Relaxed surfaces of ZnAl2O4 (Fd-3m)

Miller indices refer to the conventional cell with roughly a = 8.1 Å. A slab's termination, or an adsorbate's site, needn't be the most stable one. Unless it was free, the lattice is the bulk crystal's, which may come from another functional.

A (100) slab (24 Al, 48 O and 12 Zn atoms), relaxed in r2SCAN:
84
Lattice="8.0792 0 0 0 8.0792 0 0 0 26.0589" pbc="T T F"
Zn 1.01 7.069 7.498
O 7.882 0.197 7.92
O 1.811 2.137 7.856
O 0.209 3.923 7.856
O 2.217 5.862 7.92
O 5.943 6.268 7.857
O 4.156 7.871 7.857
Al 5.945 0.018 8.106
O 6.21 1.869 8.107
Al 8.06 2.134 8.106
Al 2.039 3.925 8.106
O 3.889 4.191 8.107
Al 4.154 6.041 8.106
Zn 3.064 1.045 8.808
Zn 7.035 5.014 8.808
O 6.198 0.108 9.947
O 7.97 1.881 9.946
O 2.129 4.179 9.946
O 3.901 5.951 9.947
Al 6.035 2.044 9.955
Al 4.064 4.016 9.955
Al 8.066 0.013 10.078
O 4.138 2.118 10.098
O 5.961 3.941 10.098
Al 2.033 6.046 10.078
O 0.125 6.185 10.062
O 1.894 7.953 10.062
Zn 1.01 3.03 11.041
Zn 5.05 7.069 11.044
O 5.94 2.139 11.893
O 4.159 3.921 11.893
O 1.898 6.182 11.932
O 0.122 7.956 11.932
Al 2.031 0.008 12.018
Al 4.039 2.017 11.998
Al 6.06 4.042 11.998
Al 8.068 6.051 12.018
O 3.92 0.113 12.141
O 2.136 1.897 12.132
O 7.963 4.162 12.132
O 6.179 5.946 12.141
Zn 7.038 1.01 13.029
Zn 3.061 5.05 13.029
O 2.136 0.123 13.927
O 3.92 1.907 13.918
O 6.179 4.153 13.918
O 7.963 5.937 13.927
Al 2.031 2.011 14.041
Al 8.068 4.048 14.041
Al 4.039 0.003 14.06
O 0.122 2.143 14.127
O 1.898 3.917 14.127
Al 6.06 6.057 14.06
O 4.159 6.178 14.166
O 5.94 7.96 14.166
Zn 5.05 3.03 15.015
Zn 1.01 7.069 15.018
Al 8.066 2.006 15.981
O 1.894 2.146 15.997
O 0.125 3.914 15.997
Al 2.033 4.053 15.981
O 5.961 6.158 15.961
O 4.138 7.981 15.961
O 7.97 0.139 16.113
O 6.198 1.911 16.112
O 3.901 4.148 16.112
O 2.129 5.921 16.113
Al 4.064 6.084 16.104
Al 6.035 8.055 16.104
Zn 3.064 0.975 17.251
Zn 7.035 5.085 17.251
O 6.21 0.151 17.952
Al 5.945 2.001 17.952
Al 4.154 4.058 17.952
O 3.889 5.908 17.952
Al 2.039 6.174 17.953
Al 8.06 7.965 17.953
O 7.882 1.823 18.139
O 2.217 4.237 18.139
O 4.156 2.228 18.202
O 5.943 3.831 18.202
O 0.209 6.176 18.202
O 1.811 7.962 18.202
Zn 1.01 3.03 18.561

A (100) slab (12 Al, 24 O and 6 Zn atoms), relaxed in r2SCAN with the first 14 atoms held:
42
Lattice="5.7129 0 0 0 5.7129 0 0 0 25.1634" pbc="T T F"
Zn 4.285 2.856 11.01
O 0.162 0 11.905
O 2.695 0 11.905
Al 1.428 1.428 12.02
Al 1.428 4.285 12.02
O 0.162 2.856 12.134
O 2.695 2.856 12.134
Zn 4.285 0 13.029
O 1.428 1.59 13.925
O 1.428 4.123 13.925
Al 0 2.856 14.039
Al 2.856 2.856 14.039
O 4.285 1.59 14.154
O 4.285 4.123 14.154
Zn 1.428 0 7.058
O 3.074 2.856 7.824
O 5.495 2.856 7.824
O 3.081 0 7.97
O 5.489 0 7.97
Al 4.285 1.512 8.082
Al 4.285 4.201 8.082
Zn 1.428 2.856 8.857
O 4.285 1.243 9.891
O 4.285 4.47 9.891
Al 0.011 0 10.049
Al 2.846 0 10.049
O 1.428 1.262 10.047
O 1.428 4.451 10.047
Zn 1.428 0 15.076
O 3.002 2.856 15.946
O 5.568 2.856 15.946
O 3.034 0 16.089
O 5.535 0 16.089
Al 4.285 1.453 16.105
Al 4.285 4.26 16.105
Zn 1.428 2.856 17.28
Al 0.051 0 17.95
Al 2.806 0 17.95
O 4.285 1.18 17.973
O 4.285 4.532 17.973
O 1.428 1.182 18.168
O 1.428 4.531 18.168

A (311) slab (20 Al, 40 O and 10 Zn atoms), relaxed in r2SCAN with the first 26 atoms held:
70
Lattice="5.7129 0 0 -2.8564 9.4737 0 0 0 26.1199" pbc="T T F"
O 0.162 3.396 10.831
O 2.695 3.396 10.831
Al 1.428 4.737 11.337
O 0.162 6.078 11.842
O 2.695 6.078 11.842
O 1.428 1.487 11.911
O 4.285 1.39 12.118
Zn -1.428 9.043 12.25
Al 0 2.584 12.555
Al 2.856 2.584 12.555
Al 1.428 7.321 12.555
Zn -1.428 5.598 12.859
O 1.428 3.778 12.991
O 4.285 3.68 13.198
O 0.162 8.564 13.267
O 2.695 8.564 13.267
Al 4.285 0.431 13.773
O -0.162 1.771 14.278
O 3.018 1.771 14.278
O 1.428 6.655 14.347
O -1.428 6.557 14.554
Zn 1.428 4.737 14.686
Al 4.285 3.014 14.99
Al 0 7.751 14.99
Al 2.856 7.751 14.99
Zn 1.428 1.292 15.295
O 3.113 5.543 6.816
O 4.274 0.672 7.03
O 1.407 0.601 7.28
Zn 1.367 8.36 7.505
Al 2.89 1.624 7.777
Al -0.059 1.653 7.782
Al -1.655 6.511 7.828
Zn 2.007 4.635 7.988
O 4.263 2.824 8.088
O -0.231 7.583 8.195
O 1.441 2.849 8.263
O 2.941 7.79 8.431
Al -1.465 9.087 8.882
O 0.156 0.921 9.472
O 2.687 0.866 9.453
O -1.46 5.765 9.475
O 1.438 5.675 9.627
Zn 4.306 3.781 9.772
Al -0.005 6.832 10.129
Al 1.426 2.157 10.168
Al 2.836 6.897 10.187
Zn 4.278 0.422 10.502
O -1.401 8.065 10.491
O 1.403 7.968 10.711
O 1.448 8.942 15.41
O -1.425 8.841 15.547
O -0.164 4.27 15.602
O 3.039 4.278 15.603
Al -1.476 5.536 16.255
O -0.184 6.9 16.696
O 4.345 2.33 16.78
O 3.027 6.975 16.756
O 1.353 2.209 17.002
Zn 4.478 0.429 17.299
Al 0.051 3.533 17.286
Al -1.371 8.242 17.32
Zn 1.418 6.269 17.537
Al 2.929 3.424 17.789
O -1.371 4.596 17.84
O 1.43 4.486 17.975
O -0.016 9.189 17.994
O -2.448 9.406 18.2
Al 1.798 1.087 18.411
O 2.741 2.304 19.139
